Relaxed structures from a DFT study of an O vacancy in a stack of amorphous HfO2 between TiN(111) electrodes with 5.2 more O per nm²

They can include metastable forms and reference structures, such as a clean host or a free molecule. Learned potentials proposed many of the starting structures, and made any amorphous part.

A periodic cell (Hf53N45O117Ti60, net moment 3.8 μB), relaxed in HSE06:
275
Lattice="10.79 0 0 0.415 10.782 0 -0.3295 0.1799 26.0816" pbc="T T T"
Ti 10.825 2.45 0.034
Ti 8.893 4.711 0.036
Ti 0.778 5.442 -0.002
Ti 9.557 7.371 0.008
Ti 1.72 8.289 0.005
Ti 7.969 1.761 0.094
Ti 5.807 3.903 0.114
Ti 6.569 6.782 0.062
Ti 4.7 8.922 0.079
Ti 7.529 9.765 0.054
N 3.359 1.518 1.124
N 6.277 2.216 1.124
N 9.185 3.014 1.149
N 1.274 3.723 1.103
N 4.157 4.444 1.106
N 7.135 5.107 1.132
N 2.148 6.562 1.087
N 7.945 8.001 1.129
N 10.817 8.719 1.094
N 2.954 9.472 1.082
N 8.405 0.1 1.151
N 0.487 0.818 1.175
N 10.035 5.848 1.228
N 5.028 7.309 1.236
N 5.863 10.173 1.189
Ti 6.658 0.606 2.335
Ti 9.62 1.291 2.278
Ti 1.719 2.033 2.289
Ti 4.69 2.736 2.322
Ti 7.515 3.406 2.323
Ti 10.409 4.202 2.344
Ti 2.565 4.877 2.299
Ti 5.414 5.628 2.295
Ti 8.399 6.317 2.318
Ti 0.467 7.073 2.265
Ti 3.393 7.762 2.292
Ti 6.299 8.474 2.327
Ti 9.242 9.245 2.348
Ti 4.184 10.622 2.307
Ti 1.32 9.977 2.354
N 2.946 3.214 3.548
N 1.72 8.266 3.536
N 2.136 0.359 3.581
N 5.033 1.059 3.589
N 7.947 1.781 3.589
N 0.062 2.502 3.562
N 5.865 3.932 3.579
N 8.778 4.645 3.587
N 0.883 5.371 3.574
N 3.784 6.099 3.562
N 6.71 6.805 3.572
N 9.603 7.532 3.569
N 4.627 8.988 3.566
N 7.54 9.676 3.571
N 10.442 10.407 3.577
Ti 8.355 0.108 4.802
Ti 0.438 0.792 4.799
Ti 3.383 1.567 4.822
Ti 4.169 4.376 4.786
Ti 7.14 5.167 4.798
Ti 10.008 5.856 4.835
Ti 2.133 6.588 4.805
Ti 5.003 7.317 4.812
Ti 7.955 7.96 4.845
Ti 2.992 9.447 4.836
Ti 5.92 10.201 4.837
Ti 6.249 2.257 4.87
Ti 9.217 2.953 4.878
Ti 1.272 3.694 4.872
Ti 10.875 8.732 4.854
N 3.393 7.791 5.928
N 6.726 0.596 5.974
N 9.616 1.312 6.042
N 1.727 2.061 6.014
N 4.603 2.701 5.988
N 7.54 3.464 6.028
N 2.543 4.89 5.956
N 5.482 5.628 5.979
N 8.356 6.285 5.951
N 0.46 7.062 6.021
N 6.305 8.498 6.035
N 9.206 9.213 5.977
N 1.293 9.898 6.018
N 4.232 10.639 6.035
N 10.43 4.182 6.054
Ti 3.768 6.119 6.987
Ti 9.51 7.498 7.033
Ti 2.073 0.352 7.106
Ti 7.907 1.748 7.146
Ti 3.052 3.302 7.139
Ti 5.789 3.917 7.075
Ti 0.924 5.398 7.111
Ti 1.832 8.191 7.094
Ti 7.585 9.747 7.116
Ti 10.4 10.451 7.149
Ti 5.108 1.028 7.151
Ti 0.092 2.492 7.214
Ti 8.783 4.728 7.176
Ti 6.799 6.795 7.188
Ti 4.597 8.922 7.17
O 5.004 7.245 8.32
O 3.376 1.536 8.351
O 6.245 2.413 8.407
O 1.317 3.781 8.397
O 4.187 4.526 8.376
O 7.11 5.02 8.39
O 9.99 5.965 8.404
O 2.315 6.481 8.438
O 2.897 9.454 8.362
O 6.037 10.04 8.389
O 9.078 2.805 8.47
O 8.082 8.094 8.523
O 10.947 8.753 8.488
O 0.349 0.717 8.642
O 8.759 10.809 8.76
Hf 4.031 6.208 9.725
Hf 10.092 7.461 9.824
Hf 1.519 9.939 9.771
Hf 6.774 3.753 9.944
Hf 9.383 1.429 9.985
Hf 7.253 9.395 10.053
Hf 3.766 1.285 10.217
Hf 1.134 4.295 10.343
O 10.628 2.857 10.554
O 5.508 5.203 10.742
O 7.65 2.098 10.84
O 0.419 6.144 10.802
O 3.183 10.433 10.845
O 5.706 10.796 10.84
O 5.114 2.621 11.024
O 3.369 7.631 10.989
O 6.027 8.144 11.015
O 2.443 2.637 11.099
O 8.792 8.196 11.085
O 0.802 8.595 11.085
O 2.776 5.204 11.337
O 0.069 0.386 11.36
O 8.042 4.952 11.362
Hf 4.558 9.144 11.946
O 7.99 10.351 11.868
Hf 1.758 7.006 12.151
Hf 6.342 1.192 12.259
Hf 6.476 5.89 12.42
Hf 0.692 2.237 12.522
Hf 3.819 3.634 12.465
O 0.349 4.305 12.499
O 9.417 2.299 12.808
Hf 9.148 4.295 13.028
O 2.708 8.743 13.048
Hf 8.831 8.9 13.069
Hf 1.066 10.103 13.134
O 2.118 0.834 13.188
O 5.455 10.431 13.305
O 4.982 4.941 13.391
O 7.64 7.28 13.402
O 5.037 2.332 13.499
O 10.808 7.966 13.458
O 5.012 7.693 13.595
O 9.934 10.391 13.893
O 2.522 3.342 13.972
O 2.058 6.417 14.158
O 7.039 1.342 14.292
Hf 6.295 3.547 14.64
Hf 9.418 1.466 14.719
O 9.572 5.609 14.665
O 8.464 3.407 14.784
Hf 3.353 8.111 14.939
O 7.686 9.368 14.892
Hf 6.492 7.612 15.095
O 2.103 9.943 15.137
Hf 5.479 0.208 15.164
Hf 1.933 1.36 15.198
O 6.819 5.63 15.343
Hf 0.187 6.844 15.33
Hf 2.851 4.668 15.615
O 5.102 9.083 15.762
O 4.707 3.94 15.873
O 3.895 0.993 16.007
O 4.025 6.551 15.989
O 10.188 8.613 16.129
Hf 8.548 4.751 16.365
O 1.063 5.276 16.39
O 1.795 7.684 16.432
O 2.117 2.883 16.57
O 8.545 1.09 16.673
O 6.983 3.335 16.756
Hf 1.159 9.564 16.935
Hf 8.661 9.784 16.868
O 7.215 8.161 17.063
O 6.742 10.776 17.21
O 9.878 3.468 17.287
O 9.761 6.185 17.373
O 1.66 0.509 17.679
Hf 5.406 4.755 17.659
O 3.392 9.04 17.704
Hf 10.558 1.615 17.848
O 3.301 4.953 17.762
O 7.307 5.502 17.837
O 10.406 10.429 17.95
Hf 5.413 9.203 17.954
Hf 3.009 6.978 18.078
Hf 7.176 1.872 18.222
Hf 3.163 1.96 18.212
O 5.166 2.774 18.337
Hf 0.446 4.71 18.287
O 5.074 7.038 18.323
Hf 8.262 7.069 18.546
O 1.17 8.805 18.949
O 8.7 9.093 18.874
O 1.081 2.845 19.037
O 4.582 10.862 18.997
O 9.026 1.668 19.306
O 1.518 6.102 19.321
Hf 2.689 10.162 19.52
O 7.264 3.421 19.718
O 5.164 5.023 19.839
O 6.306 1.095 19.92
O 9.857 4.672 19.882
O 5.944 8.848 19.908
Hf 10.372 9.66 19.965
O 3.424 2.774 20.094
O 3.385 7.831 20.084
O 0.551 0.356 20.178
O 7.537 6.656 20.314
Hf 5.381 3.045 20.483
Hf 5.3 6.887 20.555
Hf 8.904 3.09 20.832
Hf 1.786 1.934 20.93
Hf 5.581 10.605 20.99
O 10.732 7.91 21.063
Hf 9.424 6.289 21.194
Hf 1.873 6.876 21.192
O 3.275 10.814 21.483
O -0.075 2.654 21.886
O 4.954 1.598 22.03
O 3.585 6.091 21.962
O 10.061 10.249 22.054
O 8.497 4.711 22.194
O 0.545 5.61 22.182
O 7.294 10.216 22.227
O 7.747 2.112 22.361
O 2.466 3.387 22.468
O 5.588 4.074 22.452
O 6.215 6.809 22.455
O 1.804 8.464 22.497
O 5.029 9.111 22.47
O 8.84 7.612 22.676
Hf 7.022 8.501 23.217
Hf 8.411 0.445 23.263
Hf 10.644 8.588 23.255
Hf 0.662 3.851 23.372
Hf 3.735 4.697 23.379
Hf 3.313 9.524 23.351
Hf 7.07 5.273 23.455
Hf 5.923 2.291 23.585
O 8.871 9.455 24.499
O 0.937 9.949 24.593
O 6.569 0.728 24.693
O 4.324 2.983 24.696
O 2.16 5.02 24.659
O 5.126 5.651 24.742
O 9.256 1.426 24.845
O 1.278 2.348 24.805
O 7.108 3.646 24.771
O 10.102 4.346 24.829
O 0.107 7.302 24.827
O 3.187 8.065 24.81
O 3.871 10.795 24.817
O 7.892 6.49 24.851
O 6.057 8.657 24.947
Ti 1.683 0.546 25.968
Ti 4.682 1.201 26.062
Ti 2.636 3.362 26.076
Ti 3.529 6.422 26.051
Ti 10.237 10.58 26.056

A periodic cell (Hf53N45O117Ti60, net moment 1.1 μB), relaxed in HSE06:
275
Lattice="10.79 0 0 0.415 10.782 0 -0.3295 0.1799 26.0816" pbc="T T T"
Ti 10.814 2.433 0.032
Ti 8.884 4.698 0.037
Ti 9.552 7.373 0.017
Ti 1.705 8.278 0.01
Ti 7.947 1.764 0.096
Ti 5.802 3.901 0.112
Ti 6.558 6.777 0.062
Ti 4.681 8.916 0.077
Ti 7.501 9.759 0.059
N 8.392 0.094 1.144
N 3.338 1.513 1.123
N 6.258 2.215 1.122
N 1.259 3.717 1.106
N 4.143 4.436 1.11
N 7.122 5.104 1.134
N 2.135 6.553 1.085
N 7.931 7.997 1.128
N 10.8 8.716 1.089
N 2.941 9.471 1.08
N 0.471 0.813 1.182
N 9.172 3.006 1.153
N 10.021 5.848 1.224
N 5.016 7.307 1.229
N 5.842 10.168 1.186
Ti 6.648 0.604 2.318
Ti 9.608 1.287 2.283
Ti 1.697 2.02 2.286
Ti 4.676 2.732 2.317
Ti 7.49 3.406 2.327
Ti 10.389 4.207 2.341
Ti 2.55 4.882 2.307
Ti 5.395 5.626 2.291
Ti 8.382 6.312 2.318
Ti 0.454 7.063 2.269
Ti 3.38 7.763 2.282
Ti 6.287 8.473 2.329
Ti 9.228 9.232 2.34
Ti 1.294 9.965 2.335
Ti 4.172 10.619 2.301
N 2.928 3.215 3.542
N 1.702 8.261 3.53
N 2.118 0.354 3.574
N 5.01 1.06 3.575
N 7.928 1.778 3.581
N 10.835 2.506 3.553
N 5.844 3.932 3.573
N 8.759 4.646 3.578
N 0.87 5.371 3.573
N 3.763 6.097 3.557
N 6.689 6.801 3.567
N 9.584 7.528 3.566
N 4.606 8.983 3.562
N 7.516 9.674 3.561
N 10.42 10.406 3.569
Ti 8.309 0.092 4.778
Ti 0.418 0.795 4.802
Ti 3.35 1.586 4.823
Ti 4.163 4.369 4.787
Ti 7.124 5.171 4.792
Ti 9.994 5.849 4.835
Ti 2.126 6.605 4.804
Ti 4.972 7.304 4.802
Ti 7.932 7.959 4.849
Ti 10.839 8.745 4.839
Ti 2.96 9.439 4.823
Ti 5.883 10.205 4.826
Ti 6.231 2.248 4.853
Ti 9.21 2.97 4.862
Ti 1.238 3.688 4.862
N 3.367 7.805 5.919
N 6.691 0.588 5.951
N 9.593 1.31 6.029
N 1.704 2.064 6.012
N 4.585 2.699 5.979
N 7.504 3.471 6.012
N 10.404 4.189 6.034
N 2.523 4.898 5.963
N 5.455 5.636 5.973
N 8.34 6.282 5.962
N 0.447 7.059 6.021
N 6.268 8.498 6.024
N 9.171 9.219 5.953
N 1.278 9.888 6.006
N 4.208 10.642 6.023
Ti 3.748 6.153 6.996
Ti 9.492 7.52 7.031
Ti 2.057 0.347 7.075
Ti 5.088 1.04 7.131
Ti 7.875 1.743 7.104
Ti 3.03 3.302 7.144
Ti 5.746 3.931 7.065
Ti 0.877 5.37 7.121
Ti 1.809 8.188 7.101
Ti 7.564 9.755 7.097
Ti 10.377 10.421 7.11
Ti 0.085 2.538 7.183
Ti 8.771 4.703 7.164
Ti 6.767 6.806 7.186
Ti 4.557 8.916 7.158
O 3.356 1.538 8.326
O 4.978 7.259 8.318
O 2.857 9.469 8.338
O 6.222 2.411 8.374
O 9.058 2.845 8.382
O 1.304 3.79 8.419
O 4.171 4.539 8.369
O 7.091 5.019 8.364
O 9.987 5.954 8.383
O 2.292 6.51 8.435
O 10.861 8.751 8.421
O 5.99 10.063 8.355
O 0.344 0.711 8.515
O 8.007 8.101 8.473
O 8.711 10.837 8.616
Hf 4.023 6.227 9.745
Hf 10.102 7.409 9.839
Hf 1.469 9.962 9.794
Hf 9.329 1.411 9.865
Hf 6.754 3.743 9.914
Hf 7.19 9.381 10.04
Hf 3.753 1.316 10.2
Hf 1.112 4.245 10.405
O 10.55 2.844 10.488
O 5.533 5.233 10.712
O 7.619 2.068 10.758
O 0.818 8.424 10.849
O 3.136 10.496 10.818
O 5.678 10.836 10.829
O 0.29 6.026 10.946
O 5.096 2.669 10.992
O 3.374 7.658 11.001
O 5.955 8.188 10.97
O 8.753 8.179 11.034
O -0.104 0.355 11.116
O 2.422 2.621 11.133
O 8.089 4.917 11.338
O 2.765 5.227 11.326
O 7.939 10.328 11.84
Hf 4.517 9.202 11.97
Hf 1.751 7.068 12.116
Hf 6.344 1.215 12.239
Hf 0.549 1.965 12.373
Hf 6.562 5.845 12.389
Hf 3.828 3.682 12.477
O 0.438 4.016 12.545
O 9.314 2.244 12.782
Hf 9.224 4.265 13.008
O 2.608 8.819 13.027
Hf 8.792 8.881 13.04
O 2.02 0.848 13.261
O 10.741 8.005 13.347
O 5.436 10.536 13.307
O 5.016 4.997 13.371
O 7.564 7.299 13.393
O 5.1 2.405 13.453
O 4.976 7.871 13.552
Hf 1.066 10 13.877
O 9.807 10.409 13.919
O 2.7 3.375 14.102
O 2.131 6.428 14.119
O 7.08 1.337 14.291
O 9.672 5.621 14.626
Hf 9.294 1.449 14.735
Hf 6.339 3.572 14.654
O 8.545 3.412 14.774
Hf 3.349 8.157 14.91
O 7.642 9.35 14.914
Hf 6.371 7.523 15.134
Hf 5.599 0.123 15.184
Hf 2.308 1.484 15.191
O 6.936 5.573 15.294
Hf 0.321 6.937 15.264
O 2.693 10.134 15.327
Hf 2.964 4.824 15.617
O 4.366 6.61 15.783
O 5.149 9.114 15.839
O 4.78 3.982 15.902
O 4.135 1.14 16.069
O 1.085 5.261 16.324
O 10.128 8.41 16.284
Hf 8.637 4.749 16.351
O 1.968 7.587 16.538
O 2.219 2.934 16.637
O 8.603 1.061 16.705
O 7.064 3.313 16.757
Hf 1.283 9.525 16.814
Hf 8.72 9.719 16.877
O 7.237 8.126 17.086
O 9.984 3.377 17.225
O 6.821 10.764 17.276
O 9.814 6.041 17.515
O 1.703 0.518 17.675
Hf 5.45 4.778 17.69
O 3.361 5.12 17.692
O 7.335 5.515 17.79
O 3.469 9.054 17.819
Hf 10.598 1.544 17.936
O 10.501 10.351 17.912
Hf 5.485 9.197 17.987
Hf 7.202 1.855 18.218
Hf 0.518 4.682 18.222
Hf 3.213 1.949 18.25
Hf 3.017 7.059 18.26
O 5.2 2.799 18.357
O 5.102 7.056 18.382
Hf 8.323 7.042 18.542
O 8.74 9.075 18.899
O 1.246 8.726 18.993
O 4.63 10.88 19.043
O 1.101 2.812 19.071
O 9.058 1.652 19.313
O 1.571 6.029 19.399
Hf 2.716 10.16 19.518
O 7.297 3.426 19.72
O 9.91 4.632 19.906
O 5.179 5.025 19.858
Hf 10.438 9.588 19.934
O 6.345 1.114 19.952
O 5.995 8.849 19.961
O 0.547 0.364 20.12
O 3.447 2.781 20.117
O 3.424 7.844 20.208
O 7.563 6.624 20.303
Hf 5.415 3.046 20.493
Hf 5.356 6.891 20.58
Hf 8.934 3.092 20.826
Hf 1.797 1.926 20.939
Hf 5.613 10.612 20.995
O 10.757 7.869 21.097
Hf 9.45 6.257 21.194
Hf 1.89 6.84 21.257
O 3.253 10.807 21.506
O -0.076 2.608 21.919
O 4.957 1.598 22.042
O 3.601 6.06 22.012
O 10.104 10.228 22.045
O 8.509 4.694 22.204
O 0.551 5.584 22.229
O 7.328 10.228 22.24
O 7.755 2.107 22.377
O 2.461 3.362 22.486
O 5.607 4.07 22.466
O 6.243 6.818 22.474
O 1.808 8.45 22.543
O 5.062 9.133 22.494
O 8.848 7.591 22.68
Hf 8.457 0.437 23.234
Hf 7.052 8.515 23.236
Hf 10.642 8.569 23.254
Hf 3.334 9.527 23.335
Hf 0.656 3.825 23.381
Hf 3.741 4.66 23.399
Hf 7.085 5.27 23.455
Hf 5.952 2.278 23.581
O 8.845 9.455 24.488
O 0.89 9.95 24.629
O 6.546 0.725 24.718
O 4.34 2.958 24.703
O 2.16 5.003 24.676
O 1.275 2.33 24.821
O 7.114 3.646 24.784
O 10.094 4.333 24.838
O 5.123 5.644 24.751
O 0.097 7.29 24.837
O 3.175 8.068 24.821
O 3.848 10.788 24.822
O 9.239 1.423 24.852
O 7.89 6.486 24.864
O 6.046 8.648 24.953
Ti 1.661 0.543 25.974
Ti 3.515 6.409 26.048
Ti 4.659 1.199 26.068
Ti 2.63 3.363 26.076
Ti 0.435 5.613 26.077
Ti 10.222 10.596 26.067

A periodic cell (Hf53N45O117Ti60, net moment 1.2 μB), relaxed in HSE06:
275
Lattice="10.79 0 0 0.415 10.782 0 -0.3295 0.1799 26.0816" pbc="T T T"
Ti 10.869 2.432 0.034
Ti 8.922 4.711 0.031
Ti 9.577 7.371 0.009
Ti 1.766 8.272 0.012
Ti 7.574 9.77 0.044
Ti 7.982 1.748 0.096
Ti 5.845 3.903 0.108
Ti 6.599 6.779 0.066
Ti 4.709 8.914 0.098
N 3.375 1.511 1.137
N 6.298 2.223 1.125
N 9.21 3.011 1.147
N 1.3 3.718 1.111
N 4.192 4.427 1.115
N 7.163 5.109 1.136
N 2.18 6.552 1.091
N 7.97 7.992 1.139
N 10.838 8.727 1.1
N 2.982 9.47 1.101
N 8.425 0.091 1.156
N 0.509 0.817 1.192
N 10.069 5.851 1.221
N 5.054 7.308 1.237
N 5.908 10.176 1.186
Ti 9.651 1.282 2.28
Ti 1.74 2.03 2.303
Ti 4.727 2.721 2.345
Ti 7.516 3.41 2.326
Ti 2.586 4.889 2.3
Ti 5.438 5.641 2.298
Ti 8.431 6.305 2.321
Ti 0.497 7.07 2.268
Ti 3.426 7.764 2.309
Ti 6.324 8.463 2.333
Ti 1.368 9.985 2.346
Ti 4.207 10.62 2.317
Ti 6.678 0.647 2.359
Ti 10.431 4.215 2.351
Ti 9.241 9.242 2.359
N 1.745 8.267 3.54
N 2.159 0.362 3.584
N 5.051 1.066 3.595
N 7.972 1.786 3.589
N 0.087 2.51 3.564
N 2.974 3.222 3.551
N 5.885 3.935 3.582
N 8.801 4.648 3.584
N 0.907 5.374 3.578
N 3.805 6.104 3.566
N 6.731 6.809 3.573
N 9.623 7.535 3.569
N 4.65 8.993 3.577
N 7.562 9.682 3.571
N 10.468 10.408 3.575
Ti 8.361 0.111 4.816
Ti 0.458 0.803 4.818
Ti 3.395 1.565 4.838
Ti 9.253 2.969 4.85
Ti 4.189 4.397 4.791
Ti 7.166 5.177 4.8
Ti 10.025 5.867 4.843
Ti 2.156 6.589 4.807
Ti 5.017 7.327 4.831
Ti 7.971 7.962 4.85
Ti 10.899 8.749 4.843
Ti 2.993 9.451 4.845
Ti 5.95 10.201 4.819
Ti 6.278 2.254 4.88
Ti 1.307 3.696 4.87
N 6.732 0.597 5.979
N 9.64 1.321 6.038
N 1.754 2.061 6.024
N 4.623 2.729 6
N 7.554 3.477 6.021
N 2.562 4.906 5.962
N 5.507 5.641 5.979
N 8.376 6.293 5.965
N 0.491 7.078 6.015
N 3.398 7.795 5.955
N 6.32 8.506 6.038
N 9.224 9.226 5.978
N 1.326 9.898 6.009
N 4.252 10.662 6.045
N 10.445 4.199 6.053
Ti 3.797 6.109 7.014
Ti 9.552 7.513 7.024
Ti 2.073 0.348 7.119
Ti 5.139 1.069 7.15
Ti 7.931 1.759 7.114
Ti 5.8 3.954 7.107
Ti 0.937 5.405 7.115
Ti 1.841 8.216 7.118
Ti 7.607 9.767 7.122
Ti 10.46 10.434 7.117
Ti 0.128 2.529 7.193
Ti 3.061 3.342 7.152
Ti 8.77 4.721 7.187
Ti 6.803 6.788 7.175
Ti 4.604 8.961 7.156
O 3.386 1.56 8.311
O 6.297 2.413 8.337
O 4.213 4.564 8.324
O 5.027 7.268 8.271
O 9.129 2.857 8.367
O 1.353 3.823 8.405
O 7.102 5.028 8.392
O 10.002 5.972 8.363
O 2.365 6.548 8.446
O 2.861 9.502 8.389
O 6.043 10.063 8.384
O 8.414 0.107 8.522
O 8.059 8.118 8.535
O 10.889 8.701 8.46
O 0.398 0.648 8.591
Hf 3.992 6.575 9.841
Hf 9.867 7.436 9.834
Hf 9.429 1.432 9.86
Hf 1.448 9.854 9.923
Hf 6.791 3.717 10.02
Hf 6.992 9.294 10.097
Hf 3.656 1.387 10.207
O 10.624 2.92 10.442
Hf 1.148 4.378 10.365
O 7.646 1.941 10.684
O 5.36 5.224 10.712
O 5.094 2.633 10.846
O 0.267 6.144 10.822
O 2.908 8.016 10.816
O 5.54 8.114 10.803
O 5.542 10.809 10.834
O 3.004 10.664 10.947
O 0.324 8.603 11.039
O 2.48 2.828 11.122
O 8.202 4.938 11.119
O 8.385 7.899 11.125
O -0.005 0.462 11.21
O 2.759 5.477 11.31
O 7.782 10.215 11.823
Hf 4.325 9.324 11.984
Hf 6.299 1.29 12.175
Hf 4.106 4.023 12.177
Hf 6.73 5.905 12.209
Hf 1.454 7.206 12.173
Hf 0.574 2.2 12.351
O 0.368 4.226 12.51
O 9.318 2.337 12.706
Hf 9.11 4.327 12.966
Hf 8.761 8.816 13.049
O 2.432 8.951 13.038
O 5.246 10.633 13.348
O 2.056 1.136 13.431
O 4.831 2.462 13.422
O 5.223 5.209 13.375
O 10.582 7.739 13.436
O 7.473 7.288 13.518
O 4.836 7.999 13.479
O 2.789 3.889 13.832
O 9.835 10.371 13.784
Hf 1.104 10.489 13.879
O 6.99 1.339 14.147
O 2.014 6.575 14.159
Hf 6.342 3.687 14.43
Hf 9.166 1.442 14.58
O 8.44 3.406 14.717
O 9.538 5.555 14.7
Hf 3.218 2.103 14.797
Hf 3.319 8.166 14.833
O 7.683 9.388 14.875
Hf 6.116 10.784 15.136
Hf 6.288 7.425 15.163
Hf 0.157 6.767 15.375
O 2.346 9.865 15.35
Hf 2.952 5.01 15.557
O 6.751 5.501 15.58
O 4.667 3.85 15.715
O 4.338 6.607 15.659
O 5.117 9.061 15.82
O 4.282 1.016 16.097
O 10.3 8.57 16.105
O 1.075 5.157 16.331
O 2.349 2.836 16.414
Hf 8.56 4.681 16.387
O 1.923 7.536 16.511
O 8.552 1.029 16.61
O 7 3.242 16.735
Hf 8.726 9.709 16.853
O 7.273 8.058 16.977
Hf 1.269 9.485 17.01
O 9.951 3.397 17.186
O 9.803 6.134 17.338
O 6.837 10.691 17.266
Hf 5.51 4.689 17.549
O 3.44 5.141 17.6
O 1.631 0.451 17.765
Hf 10.557 1.531 17.788
O 3.421 9.035 17.816
O 7.403 5.369 17.953
Hf 5.458 9.186 17.982
O 10.437 10.34 17.971
Hf 7.171 1.804 18.194
Hf 3.165 1.868 18.174
O 5.16 2.767 18.303
Hf 0.437 4.695 18.265
Hf 3.029 7.03 18.255
O 5.122 7.086 18.312
Hf 8.302 7.041 18.573
O 8.621 9.106 18.825
O 1.078 2.792 18.948
O 1.225 8.665 18.978
O 4.583 10.853 19.033
O 9.056 1.708 19.22
O 1.612 5.968 19.399
Hf 2.686 10.113 19.599
O 7.246 3.373 19.741
O 5.152 5.014 19.776
O 6.311 1.078 19.915
O 9.869 4.657 19.851
Hf 10.336 9.424 19.937
O 3.39 2.736 20.041
O 5.966 8.843 19.955
O 0.549 0.231 20.247
O 3.433 7.81 20.194
O 7.511 6.608 20.325
Hf 5.347 3.054 20.434
Hf 5.401 6.843 20.551
Hf 8.904 3.098 20.789
Hf 1.756 1.886 20.899
Hf 5.598 10.606 20.99
Hf 9.491 6.328 21.164
O 0.099 7.842 21.222
Hf 1.947 6.791 21.28
O 3.303 10.821 21.538
O -0.084 2.609 21.878
O 4.973 1.622 22.015
O 3.657 6.016 22.012
O 10.071 10.173 22.056
O 8.525 4.704 22.162
O 0.6 5.518 22.203
O 7.329 10.233 22.249
O 7.795 2.095 22.379
O 5.633 4.075 22.446
O 2.481 3.328 22.482
O 6.235 6.82 22.489
O 5.084 9.144 22.52
O 1.906 8.405 22.599
O 8.868 7.619 22.657
Hf 8.469 0.418 23.242
Hf 7.059 8.508 23.227
Hf 0.67 3.8 23.343
Hf 10.712 8.573 23.256
Hf 3.763 4.625 23.407
Hf 7.124 5.269 23.416
Hf 3.366 9.555 23.353
Hf 5.995 2.282 23.538
O 8.87 9.455 24.533
O 0.957 9.961 24.626
O 6.579 0.746 24.708
O 4.387 2.948 24.703
O 2.197 4.998 24.689
O 1.312 2.323 24.827
O 7.138 3.658 24.771
O 10.142 4.329 24.841
O 5.133 5.641 24.771
O 0.131 7.295 24.85
O 9.278 1.411 24.863
O 7.916 6.482 24.852
O 3.222 8.081 24.85
O 3.886 10.797 24.865
O 6.097 8.666 24.975
Ti 1.681 0.539 25.992
Ti 4.704 1.215 26.073
Ti 2.67 3.353 26.074
Ti 0.479 5.607 26.076
Ti 3.559 6.421 26.059
Ti 10.279 10.587 26.06
